Relaxed surfaces of CsBi3Hf11 (P-3m1)

Miller indices refer to the conventional cell with roughly a = 6.3 Å, c = 22.9 Å. A slab's termination, or an adsorbate's site, needn't be the most stable one. Unless it was free, the lattice is the bulk crystal's, which may come from another functional.

A (11-20) slab (24 Bi, 8 Cs and 88 Hf atoms), relaxed in r2SCAN+rVV10:
120
Lattice="10.9508 0 0 0 22.929 0 0 0 29.0869" pbc="T T F"
Hf 4.342 7.864 8.325
Hf 6.608 15.065 8.325
Hf 6.424 10.121 8.445
Hf 4.527 12.808 8.445
Hf 6.121 5.602 8.674
Hf 4.83 17.327 8.674
Bi 5.134 2.927 9.394
Bi 5.817 20.002 9.394
Cs 8.811 1.412 9.543
Cs 2.139 21.517 9.543
Bi 9.119 5.273 9.668
Hf 1.763 7.888 9.749
Hf 9.188 15.041 9.749
Bi 1.832 17.656 9.668
Hf 3.411 5.395 9.754
Hf 9.133 10.181 9.828
Hf 1.817 12.748 9.828
Hf 7.539 17.534 9.754
Bi 1.974 2.716 9.872
Hf 3.635 10.284 9.858
Hf 7.316 12.645 9.858
Bi 8.977 20.213 9.872
Hf 7.419 7.73 10.023
Hf 3.531 15.199 10.023
Hf 0.899 5.173 11.26
Hf 4.629 7.709 11.273
Hf 6.322 15.22 11.273
Hf 10.052 17.756 11.26
Hf 10.091 7.701 11.39
Hf 0.891 10.225 11.415
Hf 6.401 10.215 11.441
Hf 4.55 12.714 11.441
Hf 10.06 12.704 11.415
Hf 0.859 15.228 11.39
Hf 6.393 5.169 11.534
Hf 4.558 17.76 11.534
Bi 10.865 2.67 12.735
Bi 0.086 20.259 12.735
Bi 3.658 5.088 12.92
Hf 1.855 7.674 12.867
Hf 9.096 15.255 12.867
Bi 7.293 17.841 12.92
Cs 3.773 1.324 13.001
Bi 7.441 2.722 12.986
Hf 9.099 5.23 12.954
Hf 3.676 10.132 12.981
Hf 9.108 10.198 12.957
Hf 1.843 12.731 12.957
Hf 7.275 12.797 12.981
Hf 1.852 17.699 12.954
Bi 3.51 20.207 12.986
Cs 7.178 21.605 13.001
Hf 7.273 7.745 13.068
Hf 3.678 15.184 13.068
Hf 0.966 5.151 14.48
Hf 4.638 7.66 14.498
Hf 0.918 10.234 14.489
Hf 10.033 12.695 14.489
Hf 6.312 15.269 14.498
Hf 9.985 17.778 14.48
Hf 6.441 5.151 14.607
Hf 10.114 7.66 14.589
Hf 6.393 10.234 14.598
Hf 4.557 12.695 14.598
Hf 0.837 15.269 14.589
Hf 4.51 17.778 14.607
Hf 1.797 7.745 16.019
Hf 9.154 15.184 16.019
Cs 9.248 1.324 16.086
Bi 1.966 2.722 16.101
Hf 3.623 5.23 16.132
Hf 9.152 10.132 16.105
Hf 3.633 10.198 16.13
Hf 7.318 12.731 16.13
Hf 1.799 12.797 16.105
Hf 7.328 17.699 16.132
Bi 8.985 20.207 16.101
Cs 1.702 21.605 16.086
Bi 9.133 5.088 16.166
Hf 7.33 7.674 16.22
Hf 3.62 15.255 16.22
Bi 1.818 17.841 16.166
Bi 5.39 2.67 16.352
Bi 5.561 20.259 16.352
Hf 0.918 5.169 17.553
Hf 0.926 10.215 17.645
Hf 10.025 12.714 17.645
Hf 10.033 17.76 17.553
Hf 4.616 7.701 17.697
Hf 6.366 10.225 17.672
Hf 4.585 12.704 17.672
Hf 6.335 15.228 17.697
Hf 6.374 5.173 17.827
Hf 10.104 7.709 17.814
Hf 0.846 15.22 17.814
Hf 4.576 17.756 17.827
Hf 1.944 7.73 19.064
Hf 9.007 15.199 19.064
Bi 7.449 2.716 19.215
Hf 9.111 10.284 19.229
Hf 1.84 12.645 19.229
Bi 3.501 20.213 19.215
Hf 8.887 5.395 19.333
Hf 7.238 7.888 19.337
Hf 3.658 10.181 19.258
Hf 7.293 12.748 19.258
Hf 3.713 15.041 19.337
Hf 2.064 17.534 19.333
Bi 3.643 5.273 19.419
Bi 7.307 17.656 19.419
Cs 3.336 1.412 19.544
Cs 7.615 21.517 19.544
Bi 10.609 2.927 19.693
Bi 0.342 20.002 19.693
Hf 0.645 5.602 20.413
Hf 10.305 17.327 20.413
Hf 0.948 10.121 20.642
Hf 10.002 12.808 20.642
Hf 9.818 7.864 20.762
Hf 1.133 15.065 20.762

A (10-11) slab (12 Bi, 4 Cs and 44 Hf atoms), relaxed in r2SCAN+rVV10 with the first 24 atoms held:
60
Lattice="6.3224 0 0 3.1612 23.5737 0 0 0 29.3305" pbc="T T F"
Hf 3.161 3.316 12.349
Cs 6.322 20.197 12.59
Hf 1.586 10.909 13.184
Hf 4.737 10.909 13.184
Bi 3.161 0.5 13.516
Hf 3.161 8.215 13.475
Hf 6.322 8.189 13.475
Bi 3.161 18.424 14.043
Hf 4.773 15.794 14.371
Hf 7.872 15.794 14.371
Hf 3.161 13.126 14.648
Hf 3.161 5.364 14.677
Hf 6.322 5.361 14.683
Hf 6.322 13.123 14.654
Hf 1.612 2.693 14.959
Hf 4.711 2.693 14.959
Bi 6.322 0.063 15.288
Bi 6.322 17.986 15.815
Hf 3.161 10.297 15.855
Hf 6.322 10.271 15.855
Hf 1.575 7.577 16.147
Hf 4.747 7.577 16.147
Cs 6.322 21.863 16.741
Hf 6.322 15.17 16.982
Bi 6.322 2.043 8.257
Bi 3.161 1.63 9.39
Hf 3.161 6.745 9.408
Hf 6.322 6.828 9.391
Hf 1.541 4.192 9.663
Hf 4.781 4.192 9.663
Hf 3.161 11.582 10.616
Hf 6.322 11.573 10.651
Hf 1.582 8.927 10.883
Hf 4.74 8.927 10.883
Cs 3.161 23.316 11.325
Bi 6.322 16.407 11.514
Hf 3.161 16.461 11.896
Hf 1.595 6.02 12.048
Hf 4.728 6.02 12.048
Hf 4.755 13.797 12.041
Hf 7.89 13.797 12.041
Bi 6.322 3.289 12.294
Bi 3.161 15.198 17.037
Hf 1.594 4.69 17.29
Hf 4.729 4.69 17.29
Hf 4.756 12.466 17.282
Hf 7.889 12.466 17.282
Hf 6.322 2.026 17.434
Bi 3.161 2.08 17.816
Cs 3.161 18.745 18.006
Hf 1.579 9.56 18.447
Hf 4.744 9.56 18.447
Hf 3.161 6.914 18.679
Hf 6.322 6.905 18.714
Hf 4.702 14.294 19.667
Hf 7.943 14.294 19.667
Hf 3.161 11.659 19.94
Hf 6.322 11.742 19.923
Bi 6.322 16.857 19.94
Bi 3.161 16.444 21.074
